Relaxed structures from a DFT study of the gas-phase oxidative addition RhCl(PF3) + H2O → RhH(OH)Cl(PF3)

They can include metastable forms and fragments. Learned potentials proposed many of the starting structures.

A free molecule (1 Cl, 3 F, 2 H, 1 O, 1 P and 1 Rh atoms, singlet), relaxed in ωB97X-D3(BJ):
9
pbc="F F F"
Rh 0.173 0.401 1.02
Cl -1.099 2.303 0.729
F -0.147 -1.435 -1.426
P -0.659 -0.114 -0.804
F -0.458 0.825 -2.003
F -2.177 -0.366 -0.862
H 1.313 0.82 0.138
O 1.134 -1.04 1.819
H 1.92 -1.395 1.39

The reactants' complex (1 Cl, 3 F, 2 H, 1 O, 1 P and 1 Rh atoms, triplet), relaxed in ωB97X-D3(BJ):
9
pbc="F F F"
Rh -0.622 -0.629 0.631
Cl -1.909 -0.219 2.534
F 0.803 0.073 -2.19
P 0.499 -1.093 -1.194
F -0.071 -2.121 -2.222
F 1.944 -1.67 -1.07
O 0.104 1.665 1.105
H -0.483 1.651 1.884
H -0.264 2.342 0.521
